Relaxed surfaces of HgBeZnTe3 (C2221)

Miller indices refer to the conventional cell with roughly a = 17.9 Å, b = 6.1 Å, c = 6.1 Å. A slab's termination, or an adsorbate's site, needn't be the most stable one. Unless it was free, the lattice is the bulk crystal's, which may come from another functional.

A (310) slab (6 Be, 6 Hg, 18 Te and 6 Zn atoms), relaxed in r2SCAN+rVV10:
36
Lattice="6.0803 0 0 0 12.8473 0 0 0 25.1548" pbc="T T F"
Te 1.232 4.883 6.891
Te 1.716 9.183 6.95
Te 1.672 1.015 7.232
Zn 0.356 7.15 7.741
Be 0.31 2.883 7.811
Hg 0.386 11.466 7.75
Hg 2.899 5.077 9.127
Te 4.506 2.76 9.245
Be 2.987 0.833 9.277
Zn 2.889 9.335 9.296
Te 4.598 7.305 9.536
Te 4.277 11.598 9.465
Te 1.646 0.753 11.369
Te 1.216 9.318 11.379
Zn 5.979 11.614 11.502
Hg 6.037 2.99 11.64
Te 1.471 5.345 11.613
Be 5.979 7.235 11.586
Te 4.511 7.127 13.542
Hg 2.997 9.482 13.515
Be 2.939 5.238 13.569
Zn 2.939 0.859 13.653
Te 4.256 3.154 13.776
Te 4.686 11.719 13.786
Te 1.558 5.168 15.618
Te 1.237 0.874 15.689
Zn 5.929 3.137 15.859
Te 1.466 9.712 15.91
Be 6.027 11.64 15.877
Hg 5.939 7.395 16.028
Be 3.35 9.589 17.344
Hg 3.426 1.006 17.405
Zn 3.396 5.323 17.413
Te 4.712 11.457 17.923
Te 4.756 3.289 18.204
Te 4.272 7.589 18.264

A (301) slab (10 Be, 10 Hg, 30 Te and 10 Zn atoms), relaxed in r2SCAN+rVV10:
60
Lattice="6.144 0 0 0 25.5577 0 0 0 23.0717" pbc="T T F"
Te 1.7 16.471 6.882
Te 1.339 20.755 6.911
Te 1.829 11.889 7.054
Te 1.25 24.71 7.11
Te 1.491 3.105 7.308
Te 1.726 7.368 7.287
Hg 0.379 14.17 7.63
Hg 0.325 9.695 7.745
Zn 0.37 18.51 7.731
Zn 0.338 5.311 7.939
Be 0.284 22.669 7.857
Be 0.298 1.161 7.953
Be 2.945 11.868 9.211
Zn 2.931 16.17 9.184
Hg 2.881 20.432 9.237
Te 4.199 9.732 9.309
Te 4.343 13.918 9.331
Te 4.364 5.57 9.37
Be 2.951 7.591 9.376
Hg 2.886 24.693 9.396
Te 4.653 1.332 9.491
Zn 2.936 3.346 9.494
Te 4.615 18.207 9.464
Te 4.745 22.556 9.529
Te 1.589 12.036 11.282
Te 1.324 16.301 11.309
Hg 6.05 9.771 11.445
Zn 6.035 14.081 11.352
Te 1.719 7.594 11.536
Be 6.023 18.298 11.464
Te 1.194 20.373 11.536
Hg 6.05 5.418 11.627
Be 6.023 22.448 11.608
Zn 6.035 1.107 11.72
Te 1.589 3.152 11.79
Te 1.324 24.445 11.763
Te 4.745 18.19 13.542
Zn 2.936 11.843 13.578
Te 4.653 13.856 13.58
Te 4.615 22.539 13.608
Te 4.343 1.27 13.741
Be 2.951 7.597 13.695
Te 4.364 9.618 13.702
Hg 2.886 16.053 13.676
Te 4.199 5.457 13.763
Hg 2.881 20.314 13.834
Be 2.945 3.321 13.86
Zn 2.931 24.576 13.888
Zn 0.338 9.877 15.133
Be 0.298 14.028 15.119
Be 0.284 18.077 15.214
Hg 0.325 5.493 15.327
Zn 0.37 22.236 15.341
Hg 0.379 1.018 15.441
Te 1.726 7.82 15.785
Te 1.491 12.083 15.763
Te 1.829 3.299 16.018
Te 1.25 16.036 15.962
Te 1.339 19.991 16.161
Te 1.7 24.275 16.19

A (011) slab (10 Be, 10 Hg, 30 Te and 10 Zn atoms), relaxed in r2SCAN+rVV10:
60
Lattice="8.644 0 0 0 17.9017 0 0 0 23.3913" pbc="T T F"
Te 6.488 3.041 6.896
Te 2.431 9.056 6.95
Te 1.95 14.843 7.171
Te 6.778 14.926 7.258
Te 2.218 2.856 7.429
Te 6.285 8.786 7.405
Hg 0.034 10.098 7.828
Zn 8.628 4.096 7.875
Zn 4.403 4.165 7.906
Be 4.345 10.098 7.902
Hg 4.337 16.039 7.858
Be 0.093 16.102 7.943
Te 0.169 0.114 9.347
Te 4.34 12.039 9.276
Hg 6.468 1.764 9.397
Hg 2.197 7.7 9.4
Be 2.164 1.55 9.495
Te 8.479 6.104 9.498
Be 6.494 7.55 9.503
Zn 6.534 13.537 9.48
Zn 2.181 13.584 9.465
Te 4.53 6.085 9.619
Te 4.162 0.148 9.75
Te 0.056 12.048 9.796
Te 2.103 3.061 11.48
Te 6.67 9.035 11.507
Zn 4.322 4.492 11.696
Zn 0 4.663 11.696
Be 0 10.516 11.696
Hg 4.322 10.59 11.696
Te 2.402 15.008 11.715
Te 6.242 15.008 11.676
Hg 0 16.476 11.696
Be 4.322 16.57 11.696
Te 6.541 3.061 11.911
Te 1.974 9.035 11.884
Te 4.482 0.148 13.641
Te 8.588 12.048 13.595
Te 4.114 6.085 13.773
Be 6.48 1.55 13.897
Te 0.165 6.104 13.894
Be 2.15 7.55 13.888
Zn 2.11 13.537 13.911
Zn 6.463 13.584 13.926
Te 8.475 0.114 14.044
Hg 2.176 1.764 13.995
Hg 6.447 7.7 13.991
Te 4.304 12.039 14.115
Be 8.551 16.102 15.449
Zn 0.016 4.096 15.516
Zn 4.241 4.165 15.486
Be 4.299 10.098 15.49
Hg 4.307 16.039 15.533
Hg 8.61 10.098 15.563
Te 6.426 2.856 15.963
Te 2.359 8.786 15.986
Te 1.866 14.926 16.133
Te 6.694 14.843 16.22
Te 6.213 9.056 16.441
Te 2.156 3.041 16.495

A (510) slab (8 Be, 8 Hg, 24 Te and 8 Zn atoms), relaxed in r2SCAN+rVV10:
48
Lattice="6.0803 0 0 0 17.7778 0 0 0 28.0533" pbc="T T F"
Te 4.949 4.668 7.5
Te 4.488 0.104 8.286
Zn 3.055 6.029 8.333
Hg 3.42 2.588 8.625
Te 1.116 7.386 9.022
Te 4.498 14.223 9.515
Be 6.045 5.29 9.647
Be 3.392 16.297 9.666
Te 1.406 3.385 10.347
Hg 5.938 0.995 10.547
Te 4.841 10.137 10.582
Zn 3.391 12.257 10.781
Hg 2.937 8.188 11.084
Te 1.637 16.679 11.205
Te 4.425 5.645 11.492
Zn 6.009 14.691 11.604
Be 2.979 3.784 12.216
Te 1.26 12.515 12.224
Te 4.313 1.783 12.745
Be 5.956 10.497 12.721
Te 1.44 8.727 13.395
Zn 2.993 17.364 13.385
Hg 6.006 6.384 13.679
Te 4.701 15.402 13.821
Te 1.661 4.228 14.233
Hg 2.966 13.246 14.375
Zn 6.033 2.267 14.668
Te 4.48 10.903 14.658
Te 1.273 0.069 15.308
Be 2.915 9.133 15.332
Te 4.3 7.115 15.829
Be 6.02 15.846 15.837
Zn 2.969 4.939 16.449
Te 1.384 13.985 16.562
Te 4.677 2.951 16.848
Hg 5.977 11.442 16.969
Zn 0.351 7.373 17.272
Hg 2.898 0.857 17.507
Te 1.801 9.493 17.471
Te 4.446 16.245 17.706
Be 0.352 3.333 18.388
Be 3.005 14.34 18.407
Te 1.458 5.407 18.538
Te 4.156 12.245 19.031
Hg 0.38 17.042 19.428
Zn 0.015 13.602 19.72
Te 1.448 1.749 19.768
Te 1.909 14.962 20.553
